Relaxed structures: amorphous SiO2/HfO2 with an oxide layer of 75% Nd and 25% V

Each slab has the added oxide between SiO2 below and HfO2 above. Learned potentials melted, quenched and relaxed it. DFT then relaxed only its middle, for up to 12 steps.

A slab (Hf24Nd6O110Si24V2), relaxed in r2SCAN:
166
Lattice="10.5 0 0 0 10.5 0 0 0 30" pbc="T T F"
O 4.05 3.231 5.418
O 6.595 4.036 5.491
O 1.349 4.02 5.671
O 7.47 6.649 5.682
O 6.12 1.372 5.828
O 5.039 7.69 5.837
O 3.249 5.728 5.901
Si 5.555 2.891 6.003
O 6.96 9.418 6.038
O 9.084 4.483 6.09
Si 2.902 4.169 6.151
Si 7.578 5.099 6.255
Si 6.583 7.89 6.318
O 8.576 0.774 6.51
Si 0.034 3.964 6.655
Si 3.808 7.034 6.665
Si 7.029 0.372 6.764
O 2.605 8.134 6.775
O 0.008 2.388 7.043
O 0.534 10.145 7.007
Si 9.966 0.881 7.32
O 5.448 2.96 7.61
O 2.979 3.756 7.742
Si 1.488 8.949 7.661
O 0.316 5.029 7.847
O 6.995 5.216 7.791
O 6.71 7.757 7.942
O 4.504 6.445 8.039
O 0.514 7.755 8.217
O 6.599 0.377 8.389
Si 6.077 6.374 8.509
Si 4.164 3.02 8.566
O 2.411 9.719 8.746
O 9.461 0.794 8.849
Si 0.559 6.25 8.858
O 3.743 1.508 8.975
O 9.738 3.358 9.614
O 4.901 9.275 9.635
O 9.603 6.053 9.668
Si 6.359 9.969 9.728
O 1.788 5.828 9.772
O 4.753 3.791 9.976
Si 3.339 9.305 10.008
Si 9.835 1.813 10.137
O 5.984 6.208 10.082
Si 9.075 4.641 10.327
O 7.45 8.868 10.347
O 7.501 4.216 10.352
Si 6.002 4.689 10.649
O 2.942 7.884 10.642
O 0.789 1.636 10.77
O 6.34 0.595 10.914
Si 2.229 6.559 11.146
Nd 2.914 2.114 11.182
O 8.676 1.759 11.335
O 3.028 10.263 11.287
O 3.256 5.542 11.812
O 9.571 4.83 11.861
Si 7.834 8.547 11.927
Si 7.5 0.881 12.008
O 0.941 6.794 12.083
O 5.794 4.848 12.226
O 8.922 7.395 12.294
O 8.415 10.039 12.453
Si 10.013 6.202 12.626
O 6.519 8.411 12.836
Si 4.342 5.095 12.919
Si 2.858 10.076 12.968
O 3.576 1.014 13.248
O 3.901 3.585 13.254
O 6.637 1.196 13.361
O 3.781 8.815 13.443
O 1.348 10.037 13.405
O 4.463 6.247 14.02
O 10.207 5.637 14.136
Hf 6.285 9.693 14.383
Nd 10.066 0.406 14.507
Hf 4.789 2.209 14.512
O 0.771 2.682 14.643
Si 3.995 7.668 14.644
O 8.687 3.208 14.699
V 10.159 3.954 14.911
O 7.919 9.895 15.304
O 2.608 7.473 15.413
O 5.07 0.443 15.454
O 5.165 8.378 15.537
O 6.01 3.177 15.77
O 3.512 2.779 15.925
O 10.472 9.172 15.951
O 2.421 10.46 16.483
O 10.198 4.085 16.595
O 9.712 1.284 16.719
O 4.684 5.351 16.723
Hf 1.683 8.617 16.707
Nd 8.098 2.908 17.028
V 4.65 3.801 17.027
Nd 1.54 2.181 17.205
Hf 4.367 10.181 17.243
Nd 8.72 9.623 17.421
O 6.26 10.488 18.006
O 3.531 8.576 18.142
O 3.218 3.727 18.213
O 5.922 3.385 18.284
O 0.768 7.809 18.274
O 7.865 7.786 18.428
O 3.693 1.12 18.472
O 8.287 4.082 19.173
O 1.004 0.732 19.279
O 8.412 0.815 19.256
O 0.891 4.148 19.325
Hf 6.418 0.476 19.914
Hf 6.383 4.221 20.023
Hf 2.774 4.288 20.046
O 4.627 5.244 20.018
Hf 2.885 0.585 20.183
Hf 0.826 7.709 20.167
Nd 4.268 7.698 20.233
Hf 8.226 7.634 20.266
O 4.672 10.038 20.348
Hf 9.796 4.279 20.404
O 9.82 9.054 20.399
Hf 9.91 0.663 20.485
O 9.867 6.346 20.507
O 2.183 6.208 20.726
O 6.562 2.375 20.808
O 7.087 6.018 20.825
O 2.11 9.224 20.814
O 7.143 9.326 20.822
O 2.529 2.452 20.853
O 10.06 2.477 21.127
O 3.335 0.695 22.463
O 8.584 0.696 22.457
O 3.333 4.192 22.464
O 8.582 4.193 22.459
O 3.33 7.69 22.458
O 8.58 7.691 22.452
O 0.799 7.693 22.647
O 6.05 7.692 22.646
O 0.805 0.695 22.657
O 6.052 0.691 22.654
O 0.803 4.193 22.658
O 6.052 4.19 22.657
Hf 1.919 2.444 22.948
Hf 7.168 2.442 22.941
Hf 1.916 5.944 22.942
Hf 7.166 5.942 22.936
Hf 1.917 9.442 22.939
Hf 7.166 9.441 22.934
Hf 4.581 0.689 24.049
Hf 9.83 0.691 24.045
Hf 4.58 4.191 24.049
Hf 9.828 4.192 24.047
Hf 4.58 7.69 24.042
Hf 9.828 7.692 24.039
O 3.282 2.445 24.428
O 8.531 2.444 24.419
O 3.281 5.945 24.419
O 8.529 5.947 24.415
O 3.283 9.44 24.414
O 8.532 9.443 24.409
O 0.473 2.443 24.472
O 5.725 2.439 24.468
O 0.472 5.945 24.466
O 5.724 5.943 24.463
O 0.474 9.439 24.464
O 5.726 9.438 24.464

A slab (Hf24Nd6O110Si24V2), relaxed in r2SCAN:
166
Lattice="10.5 0 0 0 10.5 0 0 0 29" pbc="T T F"
O 5.556 5.339 5.058
O 2.915 6.08 5.085
O 3.831 10.454 5.098
O 4.749 7.971 5.179
O 6.627 9.704 5.202
O 1.243 9.675 5.333
O 7.293 3.114 5.611
Si 4.431 6.442 5.564
O 9.223 9.119 5.601
Si 5.069 9.499 5.638
O 1.045 4.351 5.719
O 0.517 7.113 5.717
Si 2.395 0.167 5.896
O 1.891 1.73 5.951
O 9.864 2.401 6.022
Si 1.555 5.878 5.975
Si 6.113 4.17 6.057
Si 0.204 8.68 6.109
Si 7.862 9.688 6.278
Si 0.844 2.901 6.455
O 4.822 3.277 6.529
Si 8.362 2.306 6.588
O 8.015 0.734 6.767
O 4.457 6.346 7.178
O 5.171 9.845 7.237
O 6.718 4.893 7.396
O 2.683 10.059 7.383
O 7.599 8.615 7.493
O 1.917 5.953 7.556
O 0.293 8.938 7.716
Si 4.509 2.993 8.109
O 8.348 3.036 8.059
O 0.941 3.118 8.069
Si 3.371 5.82 8.241
Si 4.021 10.445 8.218
O 3.85 1.557 8.308
Si 7.117 3.914 8.639
O 3.652 4.265 8.658
O 5.876 2.943 8.967
Si 7.446 8.311 9.04
O 6.289 7.198 9.237
Si 10.276 8.804 9.262
O 8.938 7.842 9.418
Si 0.825 2.712 9.64
O 3.72 6.621 9.636
O 9.652 10.28 9.614
O 4.247 9.946 9.7
O 6.871 9.576 9.902
O 7.66 4.527 10.015
O 1.823 1.515 10.167
O 9.864 2.271 10.203
O 0.828 8.242 10.295
Si 5.146 6.931 10.357
O 1.28 4.01 10.569
Si 5.473 9.702 10.704
Si 9.532 0.8 10.854
O 5.797 5.783 11.266
Si 7.385 5.352 11.375
O 5.06 8.247 11.355
O 8.161 0.797 11.681
Si 1.734 0.887 11.706
O 8.568 6.347 11.656
O 5.613 0.254 11.91
O 0.194 0.418 11.93
Nd 0.314 6.732 11.893
Si 2.034 3.768 12.002
O 3.572 4.243 12.064
O 2.806 10.338 12.122
O 1.848 2.279 12.651
Si 7.004 0.554 12.792
O 7.272 4.51 12.838
O 2.744 7.286 13.032
O 1.376 4.775 13.102
Hf 3.358 5.556 13.563
O 6.835 1.893 13.671
Nd 3.859 9.165 13.682
O 7.102 9.765 13.755
O 5.316 6.159 13.935
O 10.334 7.016 13.994
V 6.723 5.336 14.246
O 7.821 6.574 14.77
O 2.859 0.628 14.999
Si 9.453 6.626 15.219
Nd 1.859 2.764 15.329
O 3.274 4.594 15.306
O 1.779 8.801 15.261
O 6.408 4.224 15.51
Hf 6.667 2.108 15.613
O 4.915 8.467 15.714
O 0.537 0.892 15.852
O 5.174 0.993 15.896
Nd 7.192 9.14 15.873
O 9.739 5.234 16.006
V 1.858 10.216 16.029
O 9.31 7.897 16.242
O 8 0.88 16.304
Nd 4.513 4.696 17.261
O 3.206 2.627 17.363
O 3.159 10.026 17.452
O 0.726 3.16 17.585
O 3.309 6.594 17.576
Hf 4.458 8.201 17.603
O 5.957 2.704 17.682
O 5.984 6.746 17.659
Nd 9.757 1.215 17.815
O 0.712 9.738 17.797
Hf 4.551 1.14 17.885
O 0.796 6.483 17.872
O 5.776 9.881 17.901
Hf 10.051 4.807 17.976
Hf 10.041 8.076 18.143
O 8.558 3.514 18.262
O 8.445 9.259 18.343
O 8.838 6.402 18.77
Hf 2.022 2.919 19.258
O 3.172 4.613 19.29
Hf 2.192 6.43 19.322
Hf 6.968 6.474 19.346
Hf 7.076 2.834 19.377
O 3.209 8.286 19.448
Hf 2.017 9.96 19.396
O 3.167 1.168 19.473
O 8.231 1.184 19.536
Hf 7.033 10.057 19.454
O 0.675 1.22 19.792
O 5.732 1.213 19.799
O 0.631 4.653 19.802
O 6.139 4.699 19.765
O 0.627 8.218 19.893
O 6.102 8.202 19.907
O 1.837 2.948 21.501
O 7.087 2.948 21.499
O 1.838 6.448 21.503
O 7.088 6.449 21.501
O 1.841 9.943 21.506
O 7.089 9.945 21.502
O 9.81 2.947 21.693
O 4.561 2.956 21.695
O 4.559 6.458 21.697
O 9.811 6.451 21.697
O 9.812 9.947 21.697
O 4.561 9.953 21.697
Hf 0.426 1.198 21.984
Hf 5.676 1.204 21.983
Hf 0.426 4.699 21.984
Hf 5.675 4.706 21.983
Hf 0.43 8.199 21.989
Hf 5.678 8.205 21.985
Hf 8.338 2.947 23.084
Hf 3.09 2.954 23.085
Hf 8.341 6.448 23.086
Hf 3.09 6.454 23.089
Hf 8.342 9.947 23.086
Hf 3.093 9.952 23.09
O 1.795 1.204 23.459
O 4.236 1.205 23.508
O 7.043 1.202 23.458
O 9.486 1.198 23.508
O 1.794 4.704 23.459
O 4.237 4.705 23.509
O 7.044 4.702 23.457
O 9.486 4.696 23.507
O 1.799 8.199 23.464
O 4.242 8.206 23.516
O 7.049 8.2 23.459
O 9.491 8.2 23.514

A slab (Hf24Nd6O110Si24V2), relaxed in r2SCAN:
166
Lattice="10.5 0 0 0 10.5 0 0 0 29" pbc="T T F"
O 7.792 6.409 5.031
O 9.318 0.576 5.144
O 5.131 6.697 5.139
O 4.4 3.028 5.221
O 6.5 4.325 5.184
O 0.735 9.336 5.168
O 9.634 3.344 5.315
O 1.735 3.892 5.406
O 2.828 7.731 5.428
O 7.236 1.981 5.47
O 10.344 5.91 5.522
Si 6.416 5.857 5.605
Si 8.843 1.992 5.805
Si 5.953 2.95 5.786
O 9.013 8.357 5.784
Si 0.259 4.372 5.925
Si 9.833 9.723 5.881
Si 9.035 6.769 5.986
Si 2.049 9.017 6.026
Si 3.193 3.701 6.134
O 2.794 10.474 6.133
Si 3.943 6.858 6.241
O 3.531 5.275 6.615
O 6.294 5.914 7.235
O 3.059 2.506 7.256
O 9.304 1.963 7.374
O 5.747 2.725 7.375
Si 2.815 0.906 7.486
O 4.352 7.884 7.478
O 1.593 8.544 7.508
O 9.842 10.011 7.481
O 0.318 4.396 7.553
O 8.743 6.346 7.559
Si 10.226 0.905 8.208
O 1.346 0.961 8.177
Si 7.461 5.685 8.337
O 3.918 0.04 8.371
O 7.516 4.09 8.654
Si 4.271 8.954 8.726
Si 6.223 3.121 8.878
Si 0.968 4.906 8.899
O 2.418 4.247 8.972
O 1.133 6.494 9.125
Si 1.512 8.088 9.076
O 5.734 8.872 9.415
O 4.996 3.93 9.571
O 3.023 8.377 9.638
O 9.986 1.458 9.739
O 7.015 6.476 9.656
O 6.691 1.976 9.937
O 0.388 8.827 9.986
Si 3.467 3.819 10.119
O 10.487 4.279 10.056
Si 6.782 7.978 10.314
O 8.276 8.615 10.348
O 3.12 2.312 10.605
Si 10.122 2.777 10.681
Si 9.719 8.413 11.098
O 3.244 4.927 11.258
O 8.701 2.946 11.415
Si 7.305 2.096 11.455
O 10.07 6.974 11.698
O 6.126 7.71 11.735
O 0.806 2.771 11.801
Si 2.303 1.992 12.007
O 7.535 0.659 12.135
O 2.006 0.473 12.285
Nd 1.114 5.429 12.329
O 6.326 3.048 12.37
Nd 5.003 5.946 12.367
O 9.658 9.495 12.356
O 2.848 6.873 12.99
O 3.02 2.88 13.146
Si 8.516 10.398 13.225
O 7.224 5.396 13.454
O 9.518 0.957 13.937
V 6.667 3.864 13.938
Nd 1.112 10.079 14.117
O 7.683 9.403 14.202
Si 3.378 7.652 14.309
O 3.342 9.225 14.305
O 0.621 4.658 14.42
O 4.943 7.108 14.506
O 5.072 4.232 14.591
O 7.793 3.103 14.838
O 10.452 7.503 14.755
Nd 8.154 7.204 14.878
O 4.936 1.322 14.981
O 1.65 1.587 15.117
Hf 3.44 2.525 15.074
Nd 10.126 2.689 15.426
O 2.685 6.949 15.621
Hf 0.754 6.089 15.815
O 2.931 4.418 15.928
Nd 5.212 9.917 15.936
O 9.852 10.081 16.131
O 6.619 5.667 16.245
Hf 4.575 5.817 16.172
O 9.35 5.382 16.268
O 3.177 10.019 16.816
O 4.753 7.599 17.313
O 8.283 8.077 17.296
O 3.772 2.417 17.382
O 0.812 2.804 17.563
O 7.96 2.968 17.607
Hf 7.915 4.919 17.579
O 0.554 8.091 17.631
V 9.527 9.451 17.579
Hf 2.503 3.95 17.861
O 1.261 5.586 17.871
O 4.091 5.228 18.168
O 5.866 0.612 18.301
Hf 2.17 9.409 18.255
O 8.432 10.497 18.398
O 0.438 10.45 18.454
O 6.572 5.93 18.895
O 9.185 5.876 18.973
Hf 4.383 1.593 19.096
Hf 7.6 1.728 19.1
Hf 4.644 6.897 19.133
Hf 0.464 6.81 19.219
Hf 7.777 7.494 19.245
Hf 0.81 1.723 19.259
O 2.706 0.427 19.447
O 2.612 7.823 19.537
O 9.513 2.482 19.747
O 5.973 2.799 19.74
O 2.478 3.038 19.708
O 6.019 8.318 19.75
O 9.601 8.304 19.752
O 0.793 1.696 21.366
O 4.291 1.697 21.366
O 7.792 1.698 21.367
O 0.793 6.948 21.358
O 4.294 6.949 21.358
O 7.795 6.949 21.36
O 0.794 4.223 21.556
O 4.29 4.223 21.553
O 7.792 4.225 21.555
O 0.793 9.475 21.555
O 4.298 9.476 21.555
O 7.796 9.477 21.552
Hf 2.542 3.106 21.848
Hf 6.041 3.109 21.845
Hf 9.542 3.108 21.847
Hf 2.546 8.36 21.838
Hf 6.046 8.36 21.839
Hf 9.544 8.36 21.841
Hf 0.794 0.443 22.95
Hf 4.296 0.443 22.949
Hf 7.795 0.444 22.949
Hf 0.795 5.696 22.943
Hf 4.293 5.696 22.941
Hf 7.793 5.696 22.943
O 2.541 1.736 23.324
O 6.039 1.741 23.322
O 9.545 1.739 23.322
O 2.542 6.989 23.311
O 6.044 6.991 23.313
O 9.546 6.989 23.315
O 2.544 4.546 23.373
O 9.542 4.548 23.37
O 6.041 4.551 23.367
O 2.546 9.794 23.368
O 6.048 9.797 23.371
O 9.542 9.795 23.373

A slab (Hf24Nd6O110Si24V2), relaxed in r2SCAN:
166
Lattice="10.5 0 0 0 10.5 0 0 0 30" pbc="T T F"
O 3.676 7.601 5.494
O 3.082 10.198 5.628
O 5.307 5.463 5.71
O 2.122 2.226 5.791
O 2.661 4.949 5.785
O 0.123 4.007 5.986
O 5.762 9.239 6.001
Si 3.829 6.07 6.091
O 0.396 0.261 6.219
O 7.866 4.524 6.243
O 7.292 7.121 6.234
Si 4.127 9.036 6.173
O 8.884 2.026 6.344
Si 1.704 3.715 6.348
O 8.358 9.813 6.298
Si 1.979 0.696 6.367
Si 6.698 5.622 6.59
Si 9.169 3.607 6.668
Si 7.172 8.71 6.667
Si 9.377 0.523 6.796
O 3.804 6.419 7.674
O 4.008 9.13 7.79
O 2.336 0.606 7.961
O 1.901 3.538 7.95
O 6.119 5.39 8.142
O 9.402 3.874 8.253
O 7.287 8.563 8.301
O 9.405 0.626 8.423
O 8.967 6.445 8.537
Si 3.455 10.267 8.785
Si 4.685 5.792 8.865
Si 9.754 5.168 9.158
O 0.86 5.498 9.21
Si 8.414 7.812 9.211
O 4.608 0.813 9.308
Si 2.004 4.325 9.352
O 3.594 4.68 9.5
O 9.689 8.775 9.496
Si 9.89 10.381 9.78
O 2.914 9.346 9.971
O 4.883 6.762 10.084
O 0.864 0.259 10.343
O 1.388 3.468 10.619
O 7.535 7.767 10.64
O 9.51 4.735 10.75
O 8.864 0.408 10.92
Si 4.865 0.898 10.947
Si 2.148 10.118 11.173
O 5.896 10.125 11.251
O 5.546 2.292 11.465
O 3.363 0.688 11.625
Si 0.128 3.825 11.622
Si 4.616 6.38 11.638
Si 6.559 8.699 11.618
O 5.492 5.014 11.727
O 5.337 7.769 12.22
O 9.827 2.526 12.293
O 1.78 9.032 12.254
Si 9.33 0.947 12.389
O 3.265 6.127 12.386
Si 5.86 3.582 12.466
O 10.068 7.551 12.86
O 0.101 0.157 12.955
O 7.327 3.916 12.968
O 0.652 4.503 12.982
O 7.468 8.761 12.967
Nd 8.036 6.157 13.261
O 8.057 0.675 13.356
V 0.389 8.851 13.496
O 4.725 3.38 13.702
Nd 2.795 4.798 14.179
Si 8.003 9.774 14.212
O 6.239 6.725 14.497
Hf 10.322 3.33 14.684
O 1.608 8.531 14.677
Nd 4.906 8.595 14.702
O 9.446 9.252 14.674
O 1.659 2.695 14.833
O 9.343 5.162 14.79
O 4.103 1.016 15.053
Si 4.881 2.405 15.111
O 6.456 2.17 15.174
O 9.063 2.002 15.389
O 6.921 9.591 15.387
O 3.518 6.508 15.573
Si 7.701 2.392 16.172
O 4.332 3.499 16.232
Nd 2.242 0.961 16.364
Nd 5.867 5.535 16.387
O 0.386 6.645 16.381
O 0.152 4.042 16.538
V 9.491 5.699 16.536
O 8.101 6.657 16.492
Hf 2.149 7.78 16.494
O 7.745 3.989 16.62
O 3.801 9.034 16.653
O 1.271 9.58 17.141
O 7.479 1.732 17.608
Nd 7.722 8.724 17.888
O 5.59 7.138 18.01
O 2.156 2.458 18.102
O 2.374 5.068 18.362
O 9.352 5.059 18.358
O 5.825 9.892 18.372
O 9.433 10.204 18.375
Hf 0.695 3.795 18.508
O 5.877 4.468 18.546
O 9.648 7.608 18.479
Hf 3.941 3.571 18.614
O 2.352 7.781 18.56
Hf 7.821 3.427 18.83
Hf 4.33 8.616 18.751
Hf 0.513 8.956 18.944
O 4.684 1.905 19.084
O 9.742 2.548 19.129
O 7.5 7.239 19.848
Hf 5.859 0.599 19.998
Hf 9.17 0.77 20.037
Hf 5.932 6.033 19.974
Hf 2.333 6.224 20.075
Hf 9.329 6.335 20.056
O 7.412 2.027 20.17
O 4.208 7.135 20.199
O 0.657 4.746 20.35
O 3.982 4.566 20.39
O 7.691 4.757 20.439
O 0.651 7.344 20.404
O 4.252 9.825 20.388
O 7.625 9.979 20.424
O 0.422 10.18 20.472
O 2.345 0.634 22.113
O 5.846 0.637 22.107
O 9.336 0.636 22.109
O 2.347 5.886 22.117
O 5.85 5.889 22.119
O 9.339 5.887 22.121
O 2.35 3.357 22.306
O 5.847 3.36 22.311
O 9.345 3.36 22.309
O 2.349 8.607 22.309
O 5.851 8.606 22.312
O 9.347 8.607 22.309
Hf 0.598 4.474 22.598
Hf 4.098 4.473 22.6
Hf 7.596 4.477 22.603
Hf 0.597 9.722 22.594
Hf 4.101 9.721 22.593
Hf 7.598 9.723 22.593
Hf 2.348 1.884 23.696
Hf 5.846 1.883 23.696
Hf 9.344 1.886 23.695
Hf 2.349 7.136 23.701
Hf 5.85 7.136 23.705
Hf 9.347 7.137 23.705
O 0.59 0.589 24.066
O 4.1 0.587 24.066
O 7.593 0.59 24.067
O 0.599 3.03 24.118
O 4.095 3.029 24.125
O 7.596 3.032 24.125
O 0.599 5.84 24.073
O 4.098 5.839 24.075
O 7.595 5.84 24.083
O 0.598 8.282 24.123
O 4.099 8.281 24.123
O 7.601 8.285 24.127

A slab (Hf24Nd6O110Si24V2), relaxed in r2SCAN:
166
Lattice="10.5 0 0 0 10.5 0 0 0 30" pbc="T T F"
O 2.317 4.683 5.359
O 10.159 4.002 5.521
O 4.77 3.497 5.552
O 4.715 6.122 5.629
O 7.372 3.883 5.911
Si 3.841 4.795 5.951
O 1.594 2.268 6.133
Si 1.159 3.825 6.147
O 6.919 7.622 6.163
O 6.469 1.469 6.384
Si 6.066 3.047 6.435
O 2.811 0.039 6.505
Si 8.874 3.632 6.473
O 8.157 9.908 6.505
Si 5.41 7.195 6.639
O 4.389 8.449 6.707
O 8.982 2.022 6.766
O 9.612 7.793 6.919
Si 8.081 8.376 7.047
Si 7.846 0.887 7.062
Si 2.26 1.358 7.281
Si 3.17 9.232 7.398
O 3.602 4.779 7.55
O 1.856 8.238 7.565
O 1.033 4.197 7.734
O 8.996 4.578 7.795
O 5.712 3.369 8.007
Si 0.318 7.854 8.04
O 3.384 2.216 8.094
O 5.585 6.609 8.154
O 1.217 0.791 8.384
Si 4.162 3.597 8.493
O 7.768 0.681 8.647
Si 10.361 4.846 8.648
O 7.567 8.204 8.606
O 0.245 6.421 8.814
O 3.718 9.927 8.774
O 10.392 9.069 9.017
Si 6.703 6.912 9.327
Si 9.058 10.124 9.545
O 7.467 5.574 9.693
Si 1.017 0.958 9.992
O 9.902 0.913 10.059
O 4.152 3.882 10.052
O 10.15 4.139 10.074
Nd 7.585 3.4 10.166
Si 3.544 10.369 10.322
O 4.189 1.322 10.543
O 1.493 2.321 10.715
O 6.031 7.466 10.684
O 1.954 10.316 10.651
O 8.289 9.583 10.831
Si 4.48 2.76 11.242
O 4.32 9.424 11.328
O 6.014 2.883 11.595
Si 10.057 4.266 11.747
O 9.663 5.804 11.938
V 4.992 7.992 12.018
O 8.878 3.232 12.089
Si 1.842 2.615 12.303
O 3.405 3.03 12.419
O 3.725 7.057 12.37
Si 8.665 9.596 12.445
O 0.909 3.936 12.594
O 10.121 10.281 12.598
O 8.738 8.073 12.915
O 1.552 1.374 13.221
Si 8.902 6.515 13.189
O 7.383 5.952 13.288
O 7.517 10.341 13.302
O 5.533 8.546 13.547
Si 0.711 0.08 13.847
O 1.68 9.35 14.135
Nd 8.185 1.995 14.33
O 9.872 6.371 14.458
Si 6.548 5.523 14.646
O 6.678 3.883 14.788
O 5.027 5.952 14.779
Nd 3.303 7.756 14.802
V 6.243 9.884 14.792
O 6.103 1.023 14.926
O 10.245 0.715 14.992
O 2.395 5.809 15.203
O 9.447 3.73 15.483
Hf 0.629 4.972 15.472
O 7.423 9.327 15.804
O 4.656 9.575 15.813
O 7.473 6.015 15.923
O 1.606 3.346 16.018
Nd 3.97 3.835 16.115
O 3.805 1.576 16.268
Nd 9.336 7.824 16.366
O 8.121 2.026 16.69
Hf 7.74 4.122 16.675
Si 4.286 0.254 16.963
O 0.675 8.844 16.999
Nd 0.154 1.922 17.063
O 0.228 5.88 17.143
O 5.962 3.378 17.39
O 5.621 0.303 17.955
O 3.193 10.317 18.129
O 3.236 4.236 18.268
O 5.254 7.726 18.252
O 8.2 7.673 18.334
O 8.049 0.146 18.591
Hf 7.005 1.975 18.564
O 8.142 3.832 18.587
O 2.441 7.251 18.678
Hf 1.5 9.156 18.731
Hf 1.547 5.318 18.775
Hf 6.635 9.023 18.778
O 0.432 0.526 18.936
O 0.401 3.541 18.868
O 5.421 2.123 19.878
Hf 4.166 7.338 19.889
O 10.487 5.807 19.978
O 10.456 8.75 19.982
Hf 9.37 0.079 20.077
Hf 4.061 0.424 20.096
Hf 4.184 3.903 20.051
Hf 9.379 4.002 20.106
O 5.145 5.597 20.087
Hf 9.074 7.224 20.107
O 5.326 9.222 20.28
O 8.398 2.017 20.375
O 2.916 2.016 20.544
O 2.625 5.34 20.54
O 2.769 9.224 20.491
O 8.056 5.538 20.604
O 7.948 8.999 20.554
O 3.962 0.295 22.18
O 9.213 0.289 22.188
O 3.96 3.797 22.184
O 9.211 3.794 22.187
O 3.955 7.304 22.182
O 9.207 7.293 22.186
O 1.436 0.296 22.375
O 6.687 0.295 22.38
O 1.435 3.797 22.376
O 6.687 3.796 22.381
O 1.431 7.298 22.375
O 6.682 7.296 22.378
Hf 2.552 2.046 22.665
Hf 7.802 2.045 22.673
Hf 2.549 5.549 22.666
Hf 7.799 5.547 22.672
Hf 2.551 9.047 22.664
Hf 7.801 9.045 22.671
Hf 5.215 0.294 23.765
Hf 10.47 0.292 23.767
Hf 5.215 3.795 23.768
Hf 10.467 3.794 23.768
Hf 5.212 7.297 23.766
Hf 10.465 7.295 23.768
O 3.923 2.048 24.137
O 9.176 2.047 24.143
O 9.174 5.547 24.142
O 3.92 5.551 24.137
O 9.174 9.044 24.144
O 3.922 9.052 24.137
O 1.116 2.044 24.188
O 6.364 2.045 24.194
O 1.114 5.546 24.191
O 6.361 5.546 24.194
O 1.116 9.046 24.191
O 6.363 9.043 24.193
